Relaxed point defects in ZnAl2GeN4 (I-42m)

Each is one defect in a periodic cell, named by the atoms that it adds and removes. Nearby atoms may have rearranged, and its site needn't be the most stable one. Unless it was free, the lattice is the bulk crystal's, which may come from another functional.

N in place of one Al atom (Al19Ge10N41Zn10, charge -4), loosely relaxed in r2SCAN+rVV10:
80
Lattice="-4.4543 0 8.71 -8.9087 4.4543 0 -6.6815 -6.6815 -4.355" pbc="T T T"
Zn -6.663 -6.565 -4.249
N -8.008 -5.611 -3.283
N -9.976 -3.395 -3.26
Al -11.11 -4.443 -2.204
Al -8.938 -2.228 -2.192
Al -13.337 -2.106 -2.177
Al -11.182 0.025 -2.22
N -14.247 -0.631 -1.612
N -12.108 -3.269 -1.187
N -5.657 -1.176 -1.159
N -10.123 -1.119 -1.18
N -7.756 1.177 -1.151
N -12.095 1.301 -1.19
N -10.118 -5.64 -1.143
N -7.912 -3.148 -1.054
N -14.296 -1.727 -0.579
Ge -6.738 -2.258 -0.056
Zn -13.327 0.12 -0.068
Zn -8.891 -4.45 -0.045
Zn -13.384 -4.346 -0.025
Ge -11.123 -2.198 -0.023
Zn -8.934 -0.008 0.003
Zn -4.477 -0.032 0.004
Ge -6.73 2.229 0.029
Ge -11.102 2.303 -0.018
Ge -15.748 -2.388 0.133
N -5.654 -3.261 1.113
N -3.315 -1.205 1.147
N -12.138 -1.141 1.132
N -10.074 1.239 1.134
N -5.643 1.186 1.145
N -10.106 -3.251 1.155
N -16.741 -1.215 1.192
N -7.721 -1.133 1.157
N -7.721 3.305 1.169
N -14.648 -3.426 1.271
Al -13.406 -2.229 2.05
Al -15.606 -0.016 2.099
Al -11.13 0.04 2.145
Al -11.144 -4.418 2.183
Al -17.894 -2.225 2.229
Al -8.906 -2.207 2.164
Al -4.498 -2.233 2.153
Al -6.698 0.026 2.184
Al -2.258 0.01 2.166
Al -8.913 2.286 2.2
N -7.825 -3.406 3.119
N -14.411 -1.049 3.12
N -9.981 -5.467 3.218
N -16.838 -3.443 3.211
N -12.371 -3.397 3.162
N -9.948 -0.976 3.16
N -5.516 -1.031 3.205
N -12.357 1.041 3.18
N -7.866 1.093 3.219
N -10.082 3.341 3.227
Zn -15.566 -2.251 4.256
Zn -11.169 -2.247 4.319
Zn -6.733 -2.225 4.324
Ge -13.406 -0.018 4.305
Ge -8.913 0.012 4.348
Ge -13.351 -4.482 4.367
Ge -8.907 -4.403 4.356
Ge -4.48 0.023 4.356
Zn -11.221 2.182 4.368
N -9.779 -3.142 5.25
N -16.656 -1.051 5.348
N -12.361 -1.042 5.457
N -7.823 -0.976 5.49
N -10.02 1.009 5.495
N -14.418 1.062 5.455
N -5.508 1.091 5.486
N -12.355 3.409 5.501
Al -8.917 -2.216 6.497
Al -11.185 -0.039 6.523
Al -6.668 0.043 6.541
Al -13.394 2.228 6.525
Al -8.984 2.129 6.6
N -5.585 -1.125 7.551
N -7.773 1.139 7.579

N in place of one Al atom (Al19Ge10N41Zn10, charge -6), loosely relaxed in r2SCAN+rVV10:
80
Lattice="-4.4543 0 8.71 -8.9087 4.4543 0 -6.6815 -6.6815 -4.355" pbc="T T T"
Zn -6.666 -6.553 -4.269
N -8.021 -5.558 -3.359
N -9.978 -3.379 -3.282
Al -11.103 -4.433 -2.221
Al -8.946 -2.219 -2.219
Al -11.187 0.031 -2.225
Al -13.406 -2.147 -2.1
N -14.364 -0.84 -1.349
N -10.112 -5.633 -1.172
N -12.09 -3.261 -1.201
N -5.663 -1.177 -1.165
N -10.123 -1.112 -1.203
N -7.742 1.188 -1.156
N -12.115 1.3 -1.201
N -7.908 -3.105 -1.083
N -14.371 -1.952 -0.341
Zn -8.862 -4.434 -0.082
Ge -6.731 -2.258 -0.06
Zn -13.342 0.124 -0.078
Zn -13.38 -4.324 -0.035
Ge -11.121 -2.184 -0.033
Zn -8.918 -0.022 -0.024
Zn -4.498 -0.025 -0.003
Ge -11.113 2.296 -0.012
Ge -6.719 2.251 0.041
Ge -15.92 -2.648 0.352
N -10.108 -3.23 1.14
N -5.636 -3.224 1.124
N -3.343 -1.196 1.111
N -12.119 -1.092 1.105
N -10.066 1.193 1.087
N -7.717 -1.135 1.154
N -16.749 -1.033 1.199
N -5.653 1.184 1.158
N -7.733 3.304 1.161
N -14.423 -3.588 1.421
Al -13.41 -2.204 1.957
Al -17.795 -2.25 2.122
Al -15.603 0.032 2.1
Al -11.116 0.049 2.149
Al -2.242 0.039 2.091
Al -11.132 -4.413 2.177
Al -8.903 -2.209 2.157
Al -4.471 -2.214 2.161
Al -6.7 0.026 2.187
Al -8.93 2.28 2.153
N -10.095 3.35 2.997
N -14.412 -1.029 3.115
N -9.954 -5.491 3.189
N -7.818 -3.363 3.162
N -12.314 -3.347 3.168
N -9.942 -0.989 3.158
N -5.51 -1.022 3.195
N -12.328 1.065 3.191
N -7.876 1.088 3.204
N -16.823 -3.427 3.271
Ge -13.37 -4.443 4.287
Ge -8.917 -4.409 4.339
Zn -15.592 -2.202 4.282
Zn -6.703 -2.207 4.34
Ge -13.388 -0.004 4.287
Ge -8.909 0.005 4.345
Ge -4.474 0.034 4.35
Zn -11.148 -2.259 4.351
Zn -11.104 2.294 4.383
N -9.794 -3.198 5.317
N -16.727 -1.037 5.411
N -12.365 -1.034 5.449
N -7.807 -0.975 5.488
N -10.019 0.944 5.491
N -14.411 1.056 5.457
N -5.491 1.09 5.485
N -12.401 3.412 5.491
Al -8.912 -2.194 6.486
Al -11.188 -0.046 6.514
Al -6.675 0.071 6.547
Al -13.395 2.24 6.521
Al -9.025 2.165 6.552
N -5.606 -1.137 7.55
N -7.823 1.12 7.588

N in place of one Al atom (Al19Ge10N41Zn10, charge +1, atomic moments summing to 0.8 μB), loosely relaxed in r2SCAN+rVV10:
80
Lattice="-4.4543 0 8.71 -8.9087 4.4543 0 -6.6815 -6.6815 -4.355" pbc="T T T"
N -7.864 -5.583 -3.285
N -9.949 -3.416 -3.206
Al -11.139 -4.453 -2.177
Al -13.318 -2.242 -2.248
Al -8.921 -2.221 -2.181
Al -11.119 0.004 -2.175
N -6.336 -4.481 -2.139
N -14.566 -0.99 -1.357
N -10.106 -5.635 -1.14
N -12.202 -3.255 -1.146
N -10.096 -1.172 -1.137
N -5.656 -1.188 -1.125
N -12.182 1.168 -1.135
N -7.734 1.179 -1.136
N -7.848 -3.176 -1.008
Ge -15.645 -2.144 -0.051
Zn -8.937 -4.45 -0.008
Ge -11.138 -2.221 -0.002
Ge -6.704 -2.205 0.045
Zn -8.911 -0.002 0.015
Zn -4.453 0.023 -0.005
Zn -13.337 0.052 0.042
Ge -11.13 2.228 0.016
Ge -6.673 2.22 -0.008
Zn -8.915 4.427 -0.011
N -14.553 -3.194 1.068
N -12.197 -1.167 1.129
N -3.286 -1.179 1.142
N -16.65 -1.149 1.14
N -7.721 3.271 1.142
N -10.118 -3.273 1.155
N -5.648 -3.274 1.162
N -7.75 -1.171 1.198
N -10.09 1.177 1.165
N -5.641 1.179 1.151
Al -11.159 -4.461 2.174
Al -17.82 -2.238 2.16
Al -13.371 -2.21 2.165
Al -8.941 -2.237 2.198
Al -4.459 -2.219 2.193
Al -15.605 0.01 2.201
Al -11.14 -0.006 2.195
Al -6.692 0.007 2.201
Al -2.238 0.02 2.168
Al -8.904 2.229 2.184
N -9.967 -5.518 3.2
N -16.77 -3.401 3.199
N -12.327 -3.403 3.207
N -5.518 -1.053 3.226
N -14.409 -1.036 3.209
N -7.886 1.038 3.232
N -12.313 1.052 3.216
N -9.948 3.443 3.191
N -7.912 -3.415 3.265
N -9.995 -1.092 3.264
Zn -15.552 -2.255 4.332
Zn -6.696 2.23 4.346
Ge -8.901 -4.553 4.356
Ge -13.346 -4.459 4.367
Zn -11.198 -2.27 4.397
Zn -6.694 -2.23 4.376
Ge -13.359 0.003 4.356
Ge -8.934 -0.013 4.371
Ge -4.468 0 4.358
Zn -11.13 2.239 4.351
N -16.721 -1.069 5.483
N -7.917 -1.093 5.519
N -12.316 -1.049 5.508
N -14.406 1.043 5.498
N -5.528 1.039 5.498
N -9.963 1.055 5.503
N -12.32 3.407 5.493
N -10.075 -3.674 5.719
Al -11.141 0.004 6.542
Al -6.706 -0.012 6.536
Al -13.363 2.222 6.53
Al -8.908 2.259 6.497
Al -8.925 -2.234 6.619
N -7.735 1.206 7.544
N -5.651 -1.202 7.552

N in place of one Al atom (Al19Ge10N41Zn10, charge -1, atomic moments summing to 0.7 μB), loosely relaxed in r2SCAN+rVV10:
80
Lattice="-4.4543 0 8.71 -8.9087 4.4543 0 -6.6815 -6.6815 -4.355" pbc="T T T"
Zn -6.693 -6.64 -4.326
N -8.04 -5.65 -3.346
N -9.975 -3.397 -3.218
N -5.879 -4.967 -2.538
Al -13.321 -2.204 -2.255
Al -11.134 -4.444 -2.178
Al -8.907 -2.247 -2.153
Al -11.115 0.012 -2.174
N -12.19 -3.255 -1.153
N -14.416 -1.022 -1.207
N -10.122 -5.632 -1.127
N -7.824 -3.194 -1.07
N -10.103 -1.156 -1.136
N -5.652 -1.173 -1.123
N -12.147 1.184 -1.114
N -7.732 1.182 -1.143
Ge -15.61 -2.112 -0.081
Zn -13.37 -4.43 -0.006
Zn -8.909 -4.415 -0.049
Ge -11.137 -2.214 -0.001
Ge -6.751 -2.236 -0.007
Zn -8.909 -0.006 0.016
Zn -4.455 0.014 -0.009
Ge -11.118 2.245 0.03
Ge -6.677 2.23 -0.009
Zn -13.336 0.081 0.061
N -14.555 -3.187 1.072
N -16.645 -1.148 1.127
N -5.639 1.186 1.149
N -7.716 3.273 1.14
N -10.128 -3.268 1.166
N -5.66 -3.248 1.162
N -12.182 -1.162 1.15
N -7.746 -1.154 1.198
N -3.316 -1.208 1.153
N -10.081 1.183 1.182
Al -11.158 -4.451 2.191
Al -17.821 -2.212 2.152
Al -13.361 -2.212 2.17
Al -8.932 -2.229 2.185
Al -4.484 -2.225 2.192
Al -15.596 0.017 2.17
Al -11.133 -0.009 2.208
Al -6.692 0.011 2.193
Al -2.274 0.015 2.16
Al -8.898 2.247 2.187
N -9.949 -5.497 3.195
N -16.782 -3.393 3.186
N -12.341 -3.41 3.222
N -7.872 -3.401 3.217
N -14.403 -1.029 3.193
N -5.521 -1.041 3.233
N -7.88 1.048 3.239
N -12.319 1.055 3.217
N -9.948 3.457 3.188
N -9.993 -1.102 3.278
Ge -8.865 -4.509 4.34
Zn -15.551 -2.245 4.318
Zn -11.137 2.258 4.336
Ge -13.396 -4.482 4.362
Zn -6.696 -2.227 4.371
Ge -13.354 -0.006 4.359
Ge -8.929 -0.018 4.374
Ge -4.476 0.013 4.368
Zn -11.167 -2.346 4.467
N -16.676 -1.057 5.459
N -12.316 -1.055 5.507
N -7.908 -1.089 5.526
N -5.534 1.048 5.513
N -14.397 1.051 5.494
N -9.981 1.061 5.481
N -12.322 3.416 5.495
N -9.905 -3.622 5.692
Al -11.14 -0.003 6.538
Al -13.364 2.233 6.534
Al -8.928 2.272 6.47
Al -8.925 -2.257 6.632
Al -6.715 -0.005 6.551
N -7.789 1.214 7.498
N -5.641 -1.194 7.552

N in place of one Al atom (Al19Ge10N41Zn10, charge -3, atomic moments summing to 0.7 μB), loosely relaxed in r2SCAN+rVV10:
80
Lattice="-4.4543 0 8.71 -8.9087 4.4543 0 -6.6815 -6.6815 -4.355" pbc="T T T"
Zn -6.688 -6.601 -4.298
N -7.972 -5.62 -3.27
N -9.968 -3.4 -3.243
Al -11.115 -4.445 -2.196
Al -13.352 -2.151 -2.237
Al -8.925 -2.231 -2.181
Al -11.154 0.026 -2.219
N -14.341 -0.565 -1.68
N -12.14 -3.265 -1.186
N -5.65 -1.173 -1.153
N -10.124 -1.128 -1.168
N -12.14 1.244 -1.179
N -7.749 1.175 -1.156
N -10.113 -5.64 -1.138
N -7.892 -3.161 -1.053
N -14.397 -1.657 -0.792
Ge -6.739 -2.247 -0.051
Zn -13.361 -4.392 -0.022
Zn -8.899 -4.439 -0.04
Ge -11.133 -2.209 -0.022
Zn -8.927 -0.008 0.005
Zn -4.467 -0.02 -0.001
Zn -13.359 0.108 -0.031
Ge -6.711 2.222 0.006
Ge -11.128 2.277 -0.016
Ge -15.732 -2.357 0.144
N -5.658 -3.266 1.12
N -12.186 -1.159 1.123
N -10.087 1.226 1.134
N -5.64 1.189 1.142
N -7.731 3.29 1.133
N -14.596 -3.372 1.23
N -10.116 -3.249 1.16
N -16.722 -1.199 1.191
N -3.312 -1.205 1.15
N -7.721 -1.136 1.162
Al -13.38 -2.241 2.135
Al -15.605 -0.004 2.127
Al -11.145 0.029 2.143
Al -11.139 -4.425 2.194
Al -17.88 -2.223 2.225
Al -8.908 -2.206 2.167
Al -4.499 -2.227 2.16
Al -6.694 0.025 2.181
Al -2.247 0.009 2.171
Al -8.913 2.275 2.189
N -7.831 -3.404 3.134
N -14.413 -1.047 3.148
N -9.971 -5.476 3.221
N -16.81 -3.431 3.204
N -12.356 -3.41 3.192
N -9.958 -0.979 3.158
N -5.515 -1.03 3.21
N -12.353 1.046 3.183
N -7.865 1.089 3.214
N -10.04 3.363 3.239
Zn -15.565 -2.247 4.293
Zn -11.166 -2.233 4.326
Zn -6.731 -2.218 4.33
Ge -13.394 -0.009 4.319
Ge -8.915 0.01 4.343
Ge -13.336 -4.491 4.394
Ge -8.915 -4.395 4.36
Ge -4.473 0.016 4.359
Zn -11.202 2.19 4.364
N -9.798 -3.149 5.258
N -16.677 -1.046 5.391
N -12.354 -1.036 5.467
N -7.83 -0.98 5.491
N -9.998 1.027 5.495
N -14.416 1.067 5.459
N -5.5 1.08 5.497
N -12.343 3.408 5.504
Al -8.926 -2.214 6.493
Al -11.168 -0.031 6.522
Al -6.675 0.038 6.542
Al -13.387 2.227 6.524
Al -8.946 2.159 6.579
N -5.618 -1.159 7.543
N -7.758 1.16 7.577

N in place of one Al atom (Al19Ge10N41Zn10, charge +3, atomic moments summing to 0.7 μB), loosely relaxed in r2SCAN+rVV10:
80
Lattice="-4.4543 0 8.71 -8.9087 4.4543 0 -6.6815 -6.6815 -4.355" pbc="T T T"
Zn -15.56 -2.22 -4.34
N -9.994 -3.409 -3.186
N -7.696 -5.35 -2.948
Al -13.433 -2.199 -2.253
Al -11.207 -4.442 -2.172
Al -8.925 -2.247 -2.23
Al -11.117 -0.006 -2.172
N -7.032 -4.717 -1.89
N -7.569 -3.589 -1.318
N -14.884 -0.949 -1.306
N -12.27 -3.216 -1.163
N -10.061 -1.226 -1.153
N -5.627 -1.213 -1.152
N -10.116 -5.614 -1.148
N -12.164 1.177 -1.14
N -7.733 1.18 -1.146
Ge -6.569 -2.279 0.012
Ge -11.166 -2.221 -0.025
Zn -13.354 0.04 -0.018
Zn -8.904 -0.011 -0.02
Zn -4.457 0.008 0.024
Ge -11.114 2.226 0.013
Ge -6.699 2.219 0
Zn -9.02 -4.526 0.088
Ge -15.706 -2.272 0.073
N -10.105 -3.263 1.121
N -14.548 -3.25 1.126
N -7.715 -1.257 1.06
N -12.22 -1.174 1.108
N -3.259 -1.173 1.149
N -10.087 1.158 1.138
N -5.656 1.172 1.136
N -7.766 3.269 1.146
N -5.591 -3.317 1.162
N -16.674 -1.157 1.167
Al -6.689 -0.033 2.147
Al -11.155 -4.442 2.178
Al -17.855 -2.24 2.212
Al -13.372 -2.207 2.18
Al -8.902 -2.234 2.154
Al -4.43 -2.235 2.208
Al -15.571 -0.007 2.205
Al -11.139 -0.008 2.171
Al -8.913 2.19 2.176
Al -2.283 -0.053 2.26
N -9.984 -5.482 3.23
N -16.779 -3.401 3.226
N -12.312 -3.385 3.227
N -7.838 -3.394 3.182
N -14.412 -1.055 3.24
N -9.939 -1.051 3.196
N -5.499 -1.052 3.196
N -12.302 1.03 3.231
N -7.86 1.02 3.188
N -9.962 3.391 3.223
Ge -8.871 -4.447 4.31
Zn -11.141 -2.19 4.34
Zn -6.702 2.215 4.328
Ge -13.365 -4.36 4.389
Zn -15.621 -2.215 4.363
Zn -6.669 -2.221 4.354
Ge -13.362 -0.002 4.379
Ge -8.894 -0.001 4.354
Ge -4.49 -0.008 4.364
Zn -11.15 2.185 4.407
N -9.791 -3.186 5.314
N -12.305 -1.071 5.521
N -16.805 -1.019 5.519
N -7.816 -1.01 5.5
N -14.411 1.049 5.509
N -9.928 1.035 5.527
N -5.509 1.073 5.491
N -12.326 3.415 5.497
Al -8.824 -2.174 6.549
Al -11.134 -0.002 6.545
Al -6.657 0.028 6.55
Al -13.369 2.232 6.542
Al -8.903 2.227 6.567
N -5.624 -1.144 7.606
N -7.677 1.197 7.639

N in place of one Ge atom (Al20Ge9N41Zn10, charge -1), loosely relaxed in r2SCAN+rVV10:
80
Lattice="-4.4543 0 8.71 -8.9087 4.4543 0 -6.6815 -6.6815 -4.355" pbc="T T T"
N -7.862 -5.498 -3.269
N -9.964 -3.405 -3.216
N -12.372 -1.073 -3.144
Al -6.751 -4.474 -2.164
Al -11.162 -4.438 -2.179
Al -8.928 -2.211 -2.182
Al -11.162 -0.009 -2.152
Al -13.449 -2.257 -2.085
N -10.128 -5.618 -1.147
N -12.193 -3.271 -1.128
N -7.752 -3.245 -1.147
N -14.75 -1.264 -1.058
N -10.096 -1.168 -1.119
N -5.636 -1.183 -1.141
N -12.207 1.155 -1.094
N -7.74 1.18 -1.138
N -16.116 -1.716 -0.568
Zn -8.943 -4.432 -0.012
Ge -11.156 -2.223 0.018
Ge -6.69 -2.223 -0.001
Zn -13.431 -0.083 0.025
Zn -8.921 0.026 0.037
Zn -4.454 -0.008 0.026
Ge -11.139 2.228 0.04
Ge -6.689 2.244 -0.006
Zn -13.416 -4.406 0.077
N -16.542 -1.285 0.863
N -10.101 -3.273 1.149
N -5.63 -3.274 1.134
N -5.654 1.187 1.143
N -7.739 3.284 1.147
N -14.481 -3.328 1.238
N -12.175 -1.165 1.17
N -7.735 -1.185 1.154
N -3.259 -1.168 1.189
N -10.072 1.236 1.226
Al -17.735 -2.276 2.051
Al -15.557 -0.099 2.065
Al -11.134 -4.477 2.173
Al -13.382 -2.279 2.161
Al -8.905 -2.254 2.181
Al -4.451 -2.23 2.187
Al -11.124 0.004 2.207
Al -6.693 0.008 2.183
Al -2.207 0.073 2.199
Al -8.873 2.307 2.274
N -9.891 -5.545 3.137
N -7.851 -3.498 3.154
N -16.772 -3.413 3.2
N -12.268 -3.415 3.238
N -14.407 -1.051 3.213
N -9.94 -1.065 3.225
N -5.519 -1.059 3.205
N -7.856 1.043 3.228
N -12.295 1.069 3.236
N -9.867 3.607 3.297
Ge -13.375 -4.452 4.322
Ge -8.91 -4.501 4.348
Zn -6.699 -2.272 4.32
Ge -4.47 -0.008 4.349
Zn -15.614 -2.225 4.355
Zn -11.128 -2.24 4.377
Ge -13.369 0.004 4.352
Ge -8.9 -0.005 4.368
Zn -11.052 2.281 4.364
N -9.955 -3.451 5.517
N -7.861 -1.087 5.497
N -12.319 -1.039 5.502
N -14.435 1.03 5.506
N -9.951 1.036 5.506
N -5.494 1.011 5.512
N -12.319 3.379 5.47
Al -8.914 -2.254 6.547
Al -11.135 0.007 6.535
Al -6.692 -0.017 6.538
Al -13.372 2.216 6.524
Al -8.857 2.252 6.504
N -5.645 -1.209 7.569
N -7.743 1.133 7.591
Zn -4.441 -0.002 8.669

N in place of one Ge atom (Al20Ge9N41Zn10, charge -3), loosely relaxed in r2SCAN+rVV10:
80
Lattice="-4.4543 0 8.71 -8.9087 4.4543 0 -6.6815 -6.6815 -4.355" pbc="T T T"
Zn -6.678 -6.671 -4.332
N -7.899 -5.479 -3.269
N -9.969 -3.431 -3.222
Al -6.66 -4.455 -2.253
Al -11.138 -4.472 -2.169
Al -8.918 -2.262 -2.181
Al -13.373 -2.204 -2.232
Al -11.162 -0.014 -2.188
N -14.391 -1.015 -1.481
N -12.2 -3.287 -1.16
N -7.731 -3.3 -1.151
N -10.103 -1.211 -1.166
N -5.642 -1.206 -1.155
N -7.746 1.146 -1.152
N -12.178 1.19 -1.172
N -10.084 -5.64 -1.145
Zn -13.501 -0.149 -0.052
Zn -8.742 -4.635 0.023
Zn -13.532 -4.303 0.009
Ge -11.141 -2.26 -0.007
Ge -6.67 -2.27 -0.003
Zn -8.929 -0.034 -0.015
Zn -4.462 -0.015 -0.023
Ge -11.153 2.224 -0.017
Ge -6.712 2.178 0.021
N -15.171 -1.821 0.846
N -10.048 -3.32 1.109
N -12.168 -1.193 1.129
N -7.719 -1.192 1.129
N -3.308 -1.175 1.104
N -10.087 1.154 1.089
N -7.733 3.241 1.121
N -5.618 -3.281 1.151
N -5.633 1.148 1.151
N -14.697 -3.184 1.295
N -16.518 -1.332 1.319
Al -11.144 0.012 2.144
Al -11.147 -4.446 2.153
Al -17.815 -2.276 2.203
Al -8.896 -2.251 2.155
Al -4.439 -2.232 2.17
Al -13.45 -2.139 2.153
Al -15.502 -0.073 2.196
Al -6.69 -0.01 2.187
Al -2.183 -0.027 2.186
Al -8.96 2.276 2.198
N -10.032 3.348 3.115
N -9.963 -5.498 3.187
N -12.341 -3.382 3.159
N -7.831 -3.41 3.182
N -9.948 -1.034 3.161
N -5.497 -1.05 3.213
N -12.319 1.036 3.217
N -7.872 1.049 3.197
N -16.817 -3.469 3.251
N -14.364 -1.023 3.334
Ge -8.896 -4.454 4.335
Ge -13.384 -4.444 4.302
Zn -15.582 -2.258 4.314
Zn -11.16 -2.199 4.282
Zn -6.682 -2.239 4.345
Ge -8.923 0.007 4.335
Zn -11.077 2.305 4.31
Ge -13.338 0.025 4.407
Ge -4.458 0.017 4.358
N -9.966 -3.323 5.385
N -16.701 -1.06 5.407
N -12.311 -1.07 5.519
N -7.866 -1.043 5.481
N -9.99 1.011 5.495
N -14.41 1.063 5.529
N -5.547 1.086 5.465
N -12.347 3.404 5.514
Al -8.915 -2.251 6.506
Al -11.142 -0.028 6.534
Al -6.693 0.012 6.51
Al -13.375 2.235 6.55
Al -8.981 2.223 6.527
N -7.761 1.178 7.526
N -5.642 -1.157 7.561

N in place of one Ge atom (Al20Ge9N41Zn10, charge -2, atomic moments summing to 0.7 μB), loosely relaxed in r2SCAN+rVV10:
80
Lattice="-4.4543 0 8.71 -8.9087 4.4543 0 -6.6815 -6.6815 -4.355" pbc="T T T"
Zn -15.586 -2.225 -4.347
N -7.886 -5.489 -3.262
N -9.965 -3.428 -3.22
Al -11.138 -4.469 -2.172
Al -6.661 -4.488 -2.209
Al -8.91 -2.259 -2.183
Al -13.397 -2.209 -2.19
Al -11.154 -0.015 -2.186
N -14.457 -1.088 -1.321
N -12.198 -3.285 -1.154
N -7.724 -3.298 -1.151
N -10.096 -1.209 -1.167
N -5.642 -1.2 -1.163
N -12.175 1.191 -1.172
N -7.74 1.16 -1.156
N -10.082 -5.639 -1.144
Zn -13.423 -0.071 -0.064
Zn -8.774 -4.594 -0.001
Zn -13.497 -4.33 -0.007
Ge -11.133 -2.256 -0.011
Ge -6.669 -2.257 -0.007
Zn -8.922 -0.025 -0.019
Zn -4.464 -0.002 -0.032
Ge -11.147 2.229 -0.013
Ge -6.712 2.193 0.022
N -15.178 -1.818 0.869
N -10.044 -3.32 1.108
N -5.617 -3.276 1.144
N -12.163 -1.192 1.127
N -7.72 -1.189 1.129
N -3.311 -1.168 1.096
N -10.085 1.153 1.091
N -5.635 1.157 1.147
N -7.736 3.252 1.128
N -14.712 -3.149 1.242
N -16.506 -1.345 1.257
Al -11.14 -4.453 2.148
Al -11.138 0.01 2.148
Al -17.819 -2.294 2.184
Al -13.399 -2.157 2.165
Al -8.896 -2.247 2.155
Al -4.439 -2.225 2.166
Al -15.511 -0.04 2.186
Al -6.693 -0.004 2.183
Al -2.187 -0.035 2.186
Al -8.965 2.275 2.198
N -10.033 3.349 3.122
N -9.947 -5.506 3.17
N -16.808 -3.45 3.248
N -12.335 -3.395 3.163
N -7.839 -3.422 3.181
N -9.95 -1.046 3.172
N -5.502 -1.048 3.207
N -12.327 1.03 3.206
N -7.874 1.055 3.204
N -14.382 -1.037 3.3
Ge -13.378 -4.451 4.316
Ge -8.899 -4.463 4.334
Zn -15.592 -2.249 4.343
Zn -11.148 -2.221 4.307
Zn -6.681 -2.238 4.343
Ge -8.924 0.004 4.335
Ge -4.464 0.015 4.35
Zn -11.089 2.294 4.299
Ge -13.343 0.016 4.389
N -9.965 -3.374 5.423
N -16.74 -1.061 5.447
N -12.312 -1.069 5.508
N -7.87 -1.048 5.479
N -9.987 1.019 5.488
N -14.413 1.051 5.516
N -5.548 1.086 5.465
N -12.35 3.403 5.502
Al -8.916 -2.247 6.506
Al -11.145 -0.02 6.527
Al -6.697 0.011 6.507
Al -13.378 2.231 6.54
Al -8.993 2.231 6.517
N -7.758 1.202 7.512
N -5.646 -1.16 7.553

Zn in place of one N atom (Al20Ge10N39Zn11, charge +1), relaxed in r2SCAN+rVV10:
80
Lattice="-4.4543 0 8.71 -8.9087 4.4543 0 -6.6815 -6.6815 -4.355" pbc="T T T"
Zn -6.683 -6.669 -4.331
N -7.877 -5.493 -3.217
N -9.98 -3.426 -3.227
Al -6.754 -4.231 -2.456
Al -13.146 -2.315 -2.468
Al -11.13 -4.498 -2.184
Al -8.951 -2.226 -2.201
Al -11.116 0.017 -2.211
N -12.196 -3.275 -1.174
N -7.736 -3.28 -1.171
N -10.108 -1.178 -1.161
N -5.635 -1.196 -1.159
N -7.756 1.136 -1.165
N -12.125 1.238 -1.175
N -10.088 -5.642 -1.134
Zn -14.428 -1.066 -0.96
Zn -8.899 -4.486 0.012
Ge -11.133 -2.238 -0.026
Ge -6.687 -2.224 -0.027
Zn -8.927 -0.012 -0.002
Zn -4.467 -0.048 0.03
Ge -6.715 2.148 -0.01
Ge -11.077 2.285 0.002
Ge -15.695 -2.353 0.261
Zn -13.055 0.305 0.252
N -10.097 -3.273 1.127
N -5.642 -3.272 1.133
N -12.179 -1.198 1.137
N -7.726 -1.186 1.118
N -10.074 1.195 1.14
N -5.646 1.152 1.148
N -7.732 3.252 1.126
N -3.255 -1.185 1.163
N -14.563 -3.436 1.297
N -16.774 -1.202 1.287
Al -8.907 -2.221 2.146
Al -11.141 -4.452 2.173
Al -13.385 -2.267 2.166
Al -4.453 -2.196 2.208
Al -15.613 -0.022 2.164
Al -11.101 0.013 2.187
Al -6.695 -0.012 2.182
Al -2.206 0.002 2.217
Al -8.906 2.242 2.214
Al -17.905 -2.265 2.256
N -16.813 -3.461 3.235
N -12.327 -3.422 3.213
N -7.844 -3.375 3.166
N -14.398 -1.051 3.162
N -9.932 -1.028 3.177
N -5.504 -1.036 3.213
N -12.326 1.031 3.187
N -7.86 1.046 3.211
N -9.996 -5.484 3.253
N -9.981 3.377 3.263
Zn -15.544 -2.264 4.249
Ge -13.404 -4.478 4.325
Ge -8.885 -4.415 4.295
Zn -11.157 -2.164 4.26
Zn -6.681 -2.223 4.337
Ge -13.378 -0.011 4.328
Ge -8.9 0 4.352
Ge -4.458 0.001 4.366
Zn -11.165 2.193 4.374
Zn -6.707 2.229 4.364
N -9.91 -3.283 5.373
N -16.663 -1.007 5.363
N -12.342 -1.073 5.472
N -7.834 -1.032 5.484
N -9.986 0.998 5.498
N -14.404 1.05 5.469
N -5.499 1.058 5.494
N -12.336 3.388 5.502
Al -8.885 -2.192 6.505
Al -11.163 -0.041 6.513
Al -6.666 0.003 6.524
Al -13.37 2.209 6.517
Al -8.958 2.115 6.601
N -5.597 -1.158 7.555
N -7.746 1.1 7.602
